Relaxed structures from a DFT study of interstitial H in amorphous In2O3

They can include metastable forms and reference structures, such as a clean host or a free molecule. Learned potentials proposed many of the starting structures, and made any amorphous part.

A periodic cell (1 H, 72 In and 108 O atoms, charge +1), relaxed in r2SCAN:
181
Lattice="13.4625 0 0 0 13.4625 0 0 0 13.4625" pbc="T T T"
In 5.354 3.245 0.042
O 4.004 8.332 0.1
O 11.696 6.859 0.227
In 0.621 2.92 0.273
O 7.261 7.117 0.285
O 12.425 9.519 0.315
In 6.926 13.415 0.44
O 9.496 4.63 0.517
O 3.083 11.261 0.451
O 1.076 7.089 0.678
In 12.414 0.092 0.848
In 4.9 10.314 0.771
In 8.357 10.652 0.836
O 5.373 1.274 0.919
O 12.526 4.169 0.903
In 5.32 6.667 0.855
O 10.892 1.635 0.953
O 8.185 1.594 1.097
O 0.267 11.915 1.128
In 10.783 8.368 1.294
O 6.564 4.206 1.443
O 2.405 3.369 1.487
O 2.934 0.332 1.627
In 8.151 5.806 1.629
O 3.422 6.212 1.669
O 5.769 12.015 1.726
In 12.89 6.026 1.804
In 2.607 8.19 1.909
O 8.363 12.409 1.878
O 0.029 1.719 1.972
In 9.678 0.439 2.317
In 2.119 11.867 2.269
In 12.897 10.172 2.359
In 11.721 2.891 2.507
O 1.506 9.85 2.522
O 9.62 7.125 2.564
O 4.596 9.178 2.574
In 7.775 2.898 2.667
O 10.665 10.012 2.695
In 4.754 0.227 2.782
O 6.254 6.476 2.8
O 12.644 7.98 2.827
O 7.75 9.788 2.774
In 1.93 1.736 2.912
O 11.497 13.035 2.9
In 2.752 4.772 2.995
O 0.889 5.694 3.269
O 9.76 2.212 3.476
O 11.846 4.798 3.512
In 6.341 8.385 3.547
O 8.325 4.802 3.566
In 7.083 11.66 3.637
O 3.668 11.784 3.737
O 1.314 13.306 3.676
O 6.466 0.18 3.894
O 6.254 2.929 4.023
O 2.562 7.951 4.113
In 9.545 8.643 4.114
O 3.606 1.27 4.34
O 12.877 11.163 4.336
O 1.838 3.333 4.372
In 6.291 4.993 4.415
In 10.084 5.489 4.366
In 0.492 7.63 4.409
In 10.746 11.512 4.374
In 12.951 0.05 4.546
O 12.463 2.171 4.523
O 4.154 4.945 4.522
In 3.834 9.768 4.566
O 8.836 12.329 4.637
In 0.069 4.365 4.841
O 7.803 7.925 4.987
O 5.886 10.58 5.173
In 2.796 12.928 5.249
O 10.697 7.162 5.313
O 5.037 8.012 5.307
In 6.573 1.515 5.482
In 10.667 1.947 5.637
In 3.418 6.604 5.643
O 10.254 9.926 5.639
O 1.13 6.189 5.834
O 11.261 13.189 5.839
In 3.275 2.952 5.883
O 10.294 4.076 6.005
O 2.425 10.38 6.042
O 8.618 1.67 6.202
O 13.246 8.685 6.154
In 0.29 10.745 6.233
O 0.915 12.791 6.282
O 6.857 4.521 6.434
In 6.736 8.809 6.529
In 8.697 12.87 6.626
O 5.041 2.235 6.787
O 13.153 4.1 6.803
In 11.174 8.505 6.834
O 6.672 13.371 6.926
O 3.923 12.794 7.038
O 1.956 1.877 7.131
O 3.764 4.822 7.135
In 5.729 11.498 7.241
In 8.594 3.757 7.254
O 2.936 7.538 7.448
O 7.684 10.616 7.395
In 11.484 4.992 7.616
In 0.708 7.215 7.648
O 11.528 1.721 7.689
O 4.972 9.652 7.909
In 0.129 2.457 8.045
In 5.503 3.961 8.027
In 2.9 9.654 7.964
O 12.645 11.081 8.045
O 12.112 6.951 8.109
In 11.723 13.047 8.096
In 2.027 13.341 8.07
O 6.936 7.625 8.192
In 5.202 0.659 8.345
O 9.573 5.381 8.295
O 9.731 12.416 8.299
O 10.06 8.686 8.623
O 1.167 8.881 8.848
O 0.163 0.335 8.889
O 8.873 2.576 8.939
In 3.25 5.99 8.854
In 9.074 10.494 9.018
O 2.241 11.406 9.137
O 12.2 3.837 9.271
O 1.246 5.89 9.275
In 8.218 6.486 9.349
O 5.749 2.281 9.432
O 6.93 4.767 9.392
O 5.651 12.245 9.402
O 3.404 0.669 9.523
In 5.801 8.655 9.636
In 10.731 2.438 9.804
In 0.234 10.41 9.824
O 4.109 4.395 9.905
O 1.126 2.697 10.005
In 11.252 7.563 9.985
O 4.234 7.288 10.205
O 11.364 0.55 10.404
In 3.18 2.572 10.427
In 7.483 2.73 10.441
O 7.543 9.736 10.42
In 3.76 12.136 10.486
In 0.205 4.594 10.553
H 1.615 6.663 10.675
O 10.049 11.186 10.756
In 0.049 0.401 10.943
O 6.809 7.134 10.91
O 4.568 10.086 10.895
O 12.289 9.066 10.972
In 5.649 5.391 11.064
O 9.564 6.915 11.128
O 12.42 6.207 11.218
In 6.504 11.305 11.361
O 13.153 11.758 11.363
O 8.683 1.43 11.645
O 10.572 3.561 11.614
O 1.811 6.958 11.612
In 3.247 8.595 11.601
In 9.78 13.096 11.563
O 1.416 9.569 11.817
O 2.22 12.984 11.773
O 6.717 3.78 12.017
In 8.01 8.292 12.162
O 5.145 12.68 12.209
O 1.312 4.24 12.299
In 11.377 10.594 12.252
O 3.801 2.299 12.36
In 10.753 5.457 12.439
In 13.398 7.935 12.499
O 8.001 12.247 12.551
O 0.027 1.166 12.795
In 1.275 11.371 12.799
O 4.521 5.292 12.872
In 3.663 0.364 13.148
In 9.479 2.67 13.18
In 2.445 5.646 13.248
O 6.679 9.929 13.157
O 10.926 12.429 13.241
O 9.57 9.32 13.253

A periodic cell (1 H, 72 In and 108 O atoms, charge +1), relaxed in HSE06:
181
Lattice="13.4625 0 0 0 13.4625 0 0 0 13.4625" pbc="T T T"
In 5.375 3.241 0.018
O 4.008 8.324 0.109
O 11.697 6.85 0.236
In 0.6 2.925 0.29
O 7.235 7.123 0.28
O 12.393 9.514 0.312
O 9.464 4.664 0.45
O 3.074 11.218 0.485
In 6.947 13.424 0.491
O 1.071 7.093 0.673
In 12.434 0.086 0.849
In 5.307 6.652 0.85
In 4.898 10.315 0.799
O 5.385 1.272 0.903
In 8.316 10.644 0.859
O 10.924 1.64 0.978
O 12.548 4.157 1.001
O 8.22 1.605 1.08
O 0.269 11.898 1.115
In 10.761 8.37 1.265
O 6.58 4.194 1.423
O 2.38 3.352 1.514
O 2.947 0.314 1.622
In 8.148 5.818 1.611
O 3.407 6.203 1.656
O 5.772 12.024 1.728
In 12.895 6.036 1.82
In 2.609 8.189 1.909
O 8.38 12.413 1.879
O 0.041 1.689 1.973
In 9.701 0.443 2.303
In 2.106 11.852 2.276
In 12.885 10.147 2.361
O 9.601 7.147 2.528
O 1.486 9.833 2.51
In 7.807 2.909 2.642
In 11.757 2.865 2.563
O 4.591 9.176 2.586
O 10.666 9.983 2.701
In 4.746 0.215 2.777
O 6.252 6.466 2.793
O 12.654 7.967 2.848
O 7.69 9.81 2.759
In 1.931 1.723 2.911
O 11.486 13.007 2.894
In 2.744 4.77 2.993
O 0.897 5.704 3.279
O 9.757 2.202 3.468
O 8.338 4.814 3.543
In 6.331 8.37 3.541
O 11.863 4.777 3.568
In 7.079 11.656 3.666
O 3.642 11.77 3.747
O 1.308 13.295 3.671
O 6.43 0.154 3.915
O 6.305 2.906 4.008
O 2.57 7.953 4.112
In 9.562 8.605 4.106
O 3.585 1.262 4.322
O 12.87 11.147 4.337
O 1.839 3.337 4.384
In 6.286 4.957 4.387
In 10.091 5.428 4.393
In 0.515 7.646 4.412
In 10.738 11.493 4.379
In 12.945 0.02 4.531
O 12.443 2.117 4.531
O 4.16 4.982 4.495
In 3.841 9.769 4.578
O 8.827 12.284 4.674
In 0.1 4.407 4.869
O 7.793 7.989 4.976
O 5.873 10.599 5.205
In 2.792 12.934 5.244
O 10.647 7.124 5.318
O 5.038 8.031 5.308
In 6.592 1.504 5.481
In 3.431 6.615 5.64
O 10.275 9.886 5.611
In 10.672 1.91 5.669
O 1.127 6.206 5.841
O 11.278 13.165 5.832
In 3.25 2.926 5.897
O 10.292 4.037 6.026
O 2.415 10.341 6.046
O 8.625 1.642 6.224
O 13.236 8.682 6.151
In 0.293 10.739 6.231
O 0.934 12.774 6.278
O 6.864 4.49 6.408
In 6.737 8.846 6.524
O 5.029 2.227 6.75
In 8.665 12.829 6.651
O 13.13 4.1 6.805
In 11.168 8.472 6.814
O 6.657 13.368 6.928
O 3.903 12.801 7.036
O 1.933 1.868 7.13
O 3.77 4.81 7.123
In 8.594 3.764 7.255
In 5.71 11.506 7.263
O 7.679 10.649 7.418
O 2.939 7.52 7.451
In 11.469 4.984 7.634
O 11.558 1.698 7.694
In 0.707 7.22 7.654
O 4.964 9.658 7.916
In 5.508 3.947 7.998
In 2.902 9.646 7.959
In 0.126 2.466 8.054
O 12.111 6.943 8.106
O 12.694 11.117 8.051
In 11.74 13.047 8.08
In 2.016 13.341 8.075
O 9.551 5.437 8.237
O 6.974 7.692 8.196
In 5.18 0.663 8.331
O 9.758 12.396 8.283
O 10.117 8.744 8.614
In 3.247 5.966 8.845
O 1.167 8.894 8.825
O 0.177 0.351 8.928
O 8.931 2.67 8.969
In 9.075 10.501 9.035
O 2.25 11.408 9.137
O 5.846 2.271 9.341
O 12.184 3.845 9.276
O 1.252 5.914 9.285
In 8.199 6.487 9.336
O 6.904 4.795 9.365
O 5.622 12.258 9.395
O 3.401 0.697 9.52
In 5.796 8.659 9.636
In 0.249 10.41 9.818
In 10.752 2.438 9.861
O 4.112 4.367 9.883
O 1.137 2.787 9.966
In 11.258 7.595 9.972
O 4.24 7.265 10.197
O 11.358 0.543 10.418
In 3.142 2.582 10.438
In 7.5 2.742 10.427
O 7.526 9.757 10.436
In 3.748 12.141 10.481
In 0.19 4.624 10.551
H 1.631 6.667 10.685
O 10.025 11.197 10.783
O 6.811 7.135 10.902
O 4.562 10.064 10.878
In 0.006 0.35 10.969
In 5.627 5.399 11.04
O 12.297 9.079 10.976
O 9.567 6.933 11.096
O 12.415 6.242 11.21
In 6.48 11.315 11.373
O 13.17 11.728 11.37
O 8.774 1.497 11.613
O 1.824 6.963 11.616
In 3.263 8.585 11.611
In 9.767 13.104 11.577
O 10.692 3.576 11.662
O 1.431 9.556 11.829
O 2.218 12.971 11.791
O 6.679 3.779 11.966
In 7.979 8.304 12.162
In 11.384 10.61 12.245
O 5.082 12.65 12.18
O 1.263 4.263 12.327
O 3.807 2.297 12.35
In 10.73 5.505 12.406
In 13.399 7.943 12.502
O 7.959 12.308 12.537
O 0.024 1.176 12.79
In 1.3 11.354 12.805
O 4.513 5.291 12.863
In 3.666 0.373 13.142
In 9.558 2.685 13.19
In 2.437 5.653 13.24
O 6.659 9.956 13.162
O 10.951 12.45 13.217
O 9.524 9.328 13.263

A periodic cell (72 In and 108 O atoms), relaxed in r2SCAN:
180
Lattice="13.4625 0 0 0 13.4625 0 0 0 13.4625" pbc="T T T"
In 5.372 3.257 0.047
O 4.023 8.335 0.086
O 11.712 6.846 0.203
In 0.679 2.923 0.293
O 7.276 7.124 0.289
O 12.462 9.513 0.293
In 6.939 13.414 0.449
O 9.521 4.638 0.531
O 3.056 11.193 0.484
O 1.074 7.14 0.696
In 4.909 10.314 0.748
In 5.329 6.685 0.85
In 8.387 10.655 0.846
In 12.432 0.1 0.852
O 5.386 1.274 0.925
O 10.899 1.645 0.94
O 12.564 4.159 0.905
O 8.189 1.595 1.118
O 0.277 11.909 1.137
In 10.821 8.363 1.268
O 6.596 4.197 1.45
O 2.46 3.301 1.529
O 2.949 0.303 1.635
In 8.164 5.81 1.63
O 3.427 6.216 1.648
O 5.781 12.009 1.734
In 12.913 6.036 1.773
In 2.622 8.203 1.9
O 8.378 12.414 1.89
O 0.046 1.713 1.984
In 9.692 0.453 2.315
In 12.899 10.175 2.347
In 2.124 11.849 2.286
In 11.739 2.899 2.498
O 9.63 7.141 2.54
O 4.61 9.183 2.569
O 1.499 9.836 2.589
In 7.797 2.907 2.689
O 10.672 10.028 2.67
In 4.762 0.22 2.789
O 6.258 6.476 2.798
O 12.633 7.983 2.821
O 7.766 9.791 2.781
In 1.948 1.722 2.938
O 11.503 13.043 2.897
In 2.776 4.77 2.976
O 0.91 5.693 3.234
O 9.774 2.229 3.473
O 11.857 4.807 3.504
In 6.346 8.385 3.547
O 8.333 4.821 3.577
In 7.093 11.663 3.644
O 3.683 11.777 3.746
O 1.325 13.293 3.69
O 6.465 0.179 3.915
O 6.269 2.938 4.037
O 2.598 7.938 4.117
In 9.547 8.652 4.084
O 12.876 11.18 4.341
O 3.617 1.261 4.361
O 1.853 3.341 4.385
In 6.299 5.004 4.426
In 10.102 5.49 4.37
In 0.522 7.652 4.37
In 10.749 11.524 4.366
In 12.955 0.059 4.545
O 12.464 2.165 4.506
O 4.163 4.949 4.524
In 3.844 9.758 4.567
O 8.843 12.343 4.644
In 0.09 4.396 4.824
O 7.811 7.934 4.982
O 5.899 10.586 5.181
O 10.685 7.182 5.295
O 5.052 8.013 5.319
In 2.812 12.914 5.263
In 6.568 1.525 5.498
O 10.246 9.936 5.617
In 10.696 1.984 5.658
In 3.433 6.593 5.678
O 1.119 6.195 5.791
O 11.267 13.212 5.846
In 3.277 2.984 5.908
O 10.284 4.097 6.02
O 2.436 10.397 6.037
O 13.245 8.7 6.115
O 8.631 1.684 6.197
In 0.298 10.756 6.236
O 0.931 12.806 6.294
O 6.857 4.536 6.448
In 6.754 8.826 6.528
In 8.718 12.908 6.628
O 13.086 4.048 6.748
O 5.043 2.252 6.804
In 11.172 8.52 6.811
O 6.685 13.389 6.949
O 3.939 12.807 7.054
O 1.977 1.916 7.181
O 3.762 4.855 7.158
In 8.592 3.77 7.271
In 5.742 11.511 7.253
O 7.695 10.636 7.401
O 2.929 7.542 7.468
In 11.51 4.997 7.649
In 0.695 7.221 7.604
O 11.543 1.751 7.714
O 4.979 9.663 7.909
In 5.487 3.992 8.045
In 2.903 9.651 7.958
O 12.656 11.11 8.042
In 0.166 2.532 8.102
O 12.094 6.98 8.084
In 11.744 13.077 8.093
In 2.036 13.365 8.083
O 6.976 7.653 8.193
O 9.592 5.377 8.325
O 9.749 12.443 8.301
In 5.211 0.672 8.368
O 10.072 8.723 8.608
O 1.136 8.898 8.795
O 0.172 0.363 8.899
O 8.889 2.571 8.942
O 1.159 5.609 8.899
In 3.145 6.003 8.946
In 9.088 10.523 9.022
O 2.25 11.412 9.127
O 12.253 3.876 9.32
O 5.77 2.297 9.441
O 6.939 4.78 9.392
In 8.232 6.496 9.358
O 5.66 12.248 9.425
O 3.419 0.663 9.547
In 5.816 8.661 9.635
In 10.765 2.478 9.793
In 0.252 10.428 9.823
O 4.097 4.394 9.914
In 11.258 7.597 9.967
O 1.126 2.692 10.079
O 4.302 7.243 10.182
O 11.373 0.597 10.444
In 3.183 2.572 10.445
In 7.508 2.746 10.45
O 7.56 9.75 10.42
In 3.764 12.103 10.498
In 0.331 4.736 10.565
O 10.067 11.21 10.762
O 6.836 7.145 10.915
O 4.559 10.046 10.896
In 0.061 0.446 10.952
O 12.306 9.088 10.953
In 5.651 5.409 11.056
O 9.58 6.944 11.122
O 12.417 6.233 11.19
In 6.519 11.302 11.37
O 13.166 11.788 11.362
O 1.842 6.901 11.542
O 10.46 3.599 11.581
In 3.217 8.511 11.561
In 9.794 13.114 11.582
O 8.64 1.411 11.687
O 1.434 9.601 11.748
O 2.252 12.969 11.792
O 6.736 3.797 12.02
In 8.027 8.303 12.168
In 11.405 10.6 12.249
O 1.355 4.247 12.332
O 5.143 12.628 12.252
O 3.834 2.293 12.365
In 10.752 5.47 12.415
In 0.032 7.905 12.404
O 8.016 12.241 12.567
O 0.079 1.16 12.823
In 1.278 11.365 12.798
O 4.558 5.291 12.879
In 3.678 0.371 13.156
In 9.456 2.684 13.188
In 2.469 5.751 13.172
O 9.591 9.329 13.248
O 6.705 9.928 13.164
O 10.943 12.432 13.252

A periodic cell (1 H, 72 In and 108 O atoms, charge -1), relaxed in r2SCAN:
181
Lattice="13.4625 0 0 0 13.4625 0 0 0 13.4625" pbc="T T T"
In 5.226 3.307 0.15
O 9.402 4.762 0.24
O 11.845 6.904 0.167
O 7.269 7.264 0.346
O 12.455 9.635 0.347
In 4.978 10.38 0.584
In 7.078 13.331 0.579
O 5.536 1.228 0.721
O 1.1 7.327 0.705
O 2.847 10.642 0.74
In 5.288 6.827 0.766
In 12.476 0.059 0.872
O 8.367 1.566 1.122
O 11.069 1.695 1.075
O 12.298 4.319 1.083
H 1.781 4.452 1.21
In 8.502 10.406 1.162
O 0.343 11.936 1.215
In 10.903 8.323 1.316
O 6.758 4.104 1.401
In 8.114 5.815 1.588
O 3.128 0.23 1.683
O 3.455 6.468 1.659
O 5.914 11.902 1.675
O 0.177 1.934 1.767
In 13.029 6.127 1.824
In 2.667 8.465 1.832
O 8.53 12.352 1.774
O 3.752 3.018 1.995
In 9.77 0.421 2.354
O 4.679 9.187 2.446
In 12.835 10.272 2.398
In 2.213 11.834 2.381
O 9.624 7.102 2.506
O 10.519 10.04 2.637
In 7.925 2.903 2.689
In 11.896 2.899 2.692
O 6.248 6.403 2.75
In 4.902 1.317 2.774
In 1.976 1.771 2.771
In 2.909 4.823 2.85
O 12.545 8.019 2.853
O 1.342 9.792 2.902
O 11.556 12.953 2.865
O 7.715 9.75 2.973
O 1.026 5.891 3.264
O 9.807 2.19 3.533
O 8.364 4.803 3.57
In 6.246 8.302 3.555
In 6.835 11.71 3.626
O 1.326 13.381 3.624
O 11.957 4.82 3.658
O 6.329 0.262 3.861
O 6.249 2.86 3.926
O 3.587 11.612 3.918
O 2.731 7.979 4.142
In 9.446 8.592 4.094
O 1.826 3.426 4.227
In 0.653 7.878 4.301
O 3.548 1.382 4.42
In 6.291 4.966 4.381
In 10.13 5.465 4.383
O 12.783 11.162 4.429
In 10.645 11.502 4.391
O 12.461 1.99 4.533
O 4.175 4.98 4.531
O 8.716 12.359 4.561
In 12.978 13.403 4.602
In 3.817 9.721 4.744
In 0.247 4.64 4.87
O 7.742 7.8 4.982
O 5.871 10.582 5.204
In 2.864 13.025 5.207
O 10.612 7.178 5.31
O 5.077 7.982 5.362
In 6.584 1.532 5.548
O 10.129 9.907 5.604
In 10.677 1.921 5.684
In 3.446 6.611 5.715
O 1.2 6.333 5.801
O 11.165 13.137 5.843
In 3.212 3.02 5.855
O 10.265 4.047 6.011
O 13.22 8.705 6.097
O 0.968 12.769 6.227
O 8.604 1.653 6.265
O 2.408 10.206 6.273
In 0.352 10.724 6.308
O 6.829 4.346 6.378
In 6.782 8.808 6.525
In 8.653 12.789 6.602
O 13.075 4.094 6.706
O 4.962 2.19 6.773
In 11.163 8.54 6.777
O 6.634 13.34 6.939
O 1.919 1.917 7.127
O 3.756 4.794 7.13
O 3.897 12.793 7.064
In 5.694 11.48 7.239
In 8.595 3.774 7.286
O 7.703 10.673 7.363
In 11.457 5.023 7.594
In 0.703 7.256 7.616
O 2.973 7.49 7.581
O 11.56 1.709 7.659
O 5.044 9.595 7.799
In 0.086 2.509 8.019
In 5.472 3.885 8.032
O 12.596 11.078 8.043
In 2.015 13.367 8.048
O 12.083 6.999 8.053
In 11.677 13.062 8.092
O 9.526 5.525 8.178
O 6.999 7.641 8.2
In 2.963 9.585 8.215
O 9.68 12.445 8.324
In 5.138 0.635 8.379
O 10.085 8.801 8.582
O 0.146 0.295 8.837
O 1.116 5.558 8.84
In 3.117 5.838 8.918
O 1.102 8.837 8.903
In 9.036 10.531 9.029
O 9.037 2.839 9.063
O 2.095 11.453 9.125
O 6.069 2.187 9.24
O 12.134 3.908 9.259
O 6.864 4.787 9.396
In 8.187 6.461 9.397
O 5.554 12.212 9.483
O 3.367 0.651 9.598
In 5.75 8.564 9.6
In 0.179 10.403 9.834
O 4.048 4.183 9.873
In 11.219 7.638 9.916
In 10.819 2.49 10.03
O 0.945 2.617 10.031
O 4.313 7.005 10.189
O 11.369 0.492 10.315
O 4.071 9.788 10.326
O 7.421 9.775 10.362
In 7.537 2.813 10.487
In 0.226 4.744 10.486
In 3.631 11.972 10.502
In 2.944 2.526 10.552
In 0.037 0.306 10.879
O 9.848 11.202 10.879
O 6.813 7.141 10.96
O 12.203 9.118 10.989
In 5.539 5.369 11.061
O 12.391 6.301 11.107
O 9.575 6.926 11.095
In 6.633 11.468 11.295
O 13.127 11.723 11.412
O 9.171 1.83 11.537
In 3.118 8.331 11.493
In 9.79 13.197 11.545
O 1.767 6.755 11.587
O 1.376 9.523 11.746
O 2.23 12.842 11.923
O 11.376 3.492 11.982
O 6.537 3.734 11.994
O 7.747 12.979 12.109
In 8 8.377 12.16
O 1.156 4.163 12.251
In 11.307 10.613 12.29
O 3.75 2.211 12.393
In 10.845 5.549 12.401
In 0.002 7.923 12.395
O 4.852 12.034 12.355
O 13.379 1.06 12.717
O 4.458 5.291 12.928
In 1.228 11.225 12.888
O 6.962 10.126 13.107
In 3.753 0.296 13.174
O 10.904 12.509 13.23
In 9.72 2.751 13.313
In 13.276 3.014 13.301
In 2.305 5.644 13.294
O 4.249 8.444 13.27
O 9.644 9.264 13.287

A periodic cell (1 H, 72 In and 108 O atoms, charge -1), relaxed in HSE06:
181
Lattice="13.4625 0 0 0 13.4625 0 0 0 13.4625" pbc="T T T"
In 5.243 3.304 0.143
O 9.404 4.775 0.233
O 11.838 6.907 0.166
O 7.242 7.228 0.319
O 12.415 9.632 0.352
In 4.97 10.378 0.597
In 7.092 13.344 0.591
O 5.542 1.227 0.738
O 1.096 7.326 0.713
O 2.867 10.674 0.747
In 5.273 6.825 0.771
In 12.494 0.068 0.865
O 8.377 1.579 1.126
O 11.082 1.71 1.068
O 12.314 4.32 1.128
H 1.79 4.45 1.214
In 8.428 10.413 1.154
O 0.343 11.933 1.191
In 10.883 8.334 1.302
O 6.771 4.096 1.399
In 8.113 5.822 1.583
O 3.135 0.232 1.687
O 3.451 6.469 1.668
O 5.986 11.862 1.672
O 8.585 12.362 1.716
O 0.192 1.932 1.76
In 13.041 6.14 1.817
In 2.664 8.46 1.847
O 3.748 3.017 2.014
In 9.797 0.429 2.326
O 4.674 9.181 2.448
In 12.824 10.261 2.392
In 2.197 11.84 2.381
O 9.588 7.144 2.467
In 7.941 2.91 2.689
In 11.914 2.89 2.702
O 10.543 10.027 2.658
In 4.898 1.332 2.783
In 1.979 1.773 2.779
O 6.261 6.407 2.754
O 11.561 12.948 2.845
In 2.906 4.826 2.859
O 12.551 8.001 2.851
O 1.331 9.798 2.857
O 7.698 9.755 2.971
O 1.016 5.876 3.271
O 9.803 2.176 3.523
O 8.379 4.809 3.565
In 6.231 8.3 3.56
O 1.321 13.387 3.622
O 11.956 4.781 3.707
In 6.824 11.703 3.655
O 6.297 0.248 3.87
O 6.278 2.849 3.929
O 3.541 11.602 3.932
O 2.701 8.002 4.146
In 9.431 8.579 4.078
O 1.839 3.432 4.25
In 0.635 7.864 4.303
O 3.538 1.377 4.422
In 6.293 4.948 4.37
In 10.137 5.41 4.422
O 12.786 11.16 4.423
In 10.641 11.483 4.383
O 12.448 1.957 4.519
O 4.192 5.032 4.513
O 8.702 12.318 4.576
In 12.974 13.383 4.588
In 3.798 9.729 4.76
In 0.257 4.641 4.889
O 7.718 7.851 4.988
O 5.846 10.606 5.225
In 2.853 13.031 5.212
O 10.563 7.155 5.292
O 5.053 8.015 5.359
In 6.592 1.51 5.544
O 10.143 9.878 5.581
In 10.679 1.891 5.677
In 3.437 6.626 5.7
O 1.193 6.346 5.8
O 11.167 13.117 5.814
In 3.2 2.988 5.877
O 10.273 4.01 6.041
O 13.201 8.704 6.093
O 0.974 12.758 6.228
O 8.606 1.633 6.261
O 2.392 10.19 6.287
In 0.346 10.72 6.304
O 6.848 4.347 6.375
In 6.762 8.826 6.531
In 8.639 12.76 6.604
O 13.092 4.11 6.731
O 4.976 2.188 6.758
In 11.143 8.498 6.751
O 6.634 13.332 6.947
O 1.91 1.884 7.115
O 3.758 4.771 7.116
O 3.892 12.798 7.064
In 8.6 3.754 7.291
In 5.684 11.486 7.255
O 7.69 10.676 7.382
O 11.61 1.68 7.615
In 11.458 4.995 7.626
In 0.696 7.265 7.612
O 2.978 7.483 7.569
O 5.039 9.607 7.817
In 0.102 2.509 8.023
In 5.483 3.885 8.013
O 12.073 6.982 8.043
O 12.65 11.127 8.056
In 11.693 13.067 8.067
In 2.006 13.352 8.06
O 9.521 5.514 8.17
O 7.013 7.674 8.207
In 2.964 9.578 8.214
O 9.711 12.413 8.285
In 5.137 0.638 8.371
O 10.129 8.828 8.574
O 0.162 0.328 8.889
O 1.13 5.632 8.872
In 3.131 5.833 8.893
O 1.102 8.851 8.88
In 9.045 10.527 9.031
O 9.047 2.851 9.08
O 2.115 11.45 9.138
O 6.089 2.186 9.209
O 12.129 3.883 9.28
O 6.858 4.792 9.388
In 8.18 6.454 9.378
O 5.548 12.222 9.492
O 3.377 0.656 9.585
In 5.753 8.569 9.606
In 0.192 10.396 9.834
O 4.07 4.191 9.854
In 11.229 7.646 9.908
O 1.031 2.747 9.962
In 10.804 2.508 10.081
O 4.312 7.004 10.182
O 11.336 0.509 10.312
O 4.076 9.78 10.339
O 7.419 9.791 10.368
In 2.984 2.524 10.531
In 7.529 2.819 10.476
In 0.24 4.758 10.476
In 3.639 11.976 10.506
In 13.421 0.254 10.903
O 6.818 7.142 10.944
O 9.863 11.214 10.871
O 12.212 9.115 10.99
In 5.533 5.375 11.054
O 12.385 6.303 11.099
O 9.579 6.928 11.066
In 6.621 11.467 11.305
O 13.144 11.695 11.414
In 3.126 8.329 11.504
O 9.153 1.836 11.556
O 1.777 6.771 11.62
In 9.778 13.197 11.555
O 1.379 9.515 11.766
O 2.253 12.829 11.936
O 11.348 3.514 12.002
O 6.519 3.732 11.971
O 7.75 12.954 12.127
In 7.979 8.369 12.164
O 1.095 4.205 12.28
In 11.305 10.613 12.287
O 3.77 2.201 12.378
In 10.833 5.573 12.389
In 0.005 7.917 12.399
O 4.859 12.048 12.359
O 13.369 1.087 12.699
O 4.461 5.287 12.932
In 1.259 11.223 12.888
O 6.924 10.099 13.096
In 3.754 0.299 13.182
O 10.954 12.531 13.183
In 9.718 2.767 13.321
In 13.258 3.029 13.317
In 2.304 5.644 13.305
O 4.233 8.442 13.286
O 9.599 9.279 13.298
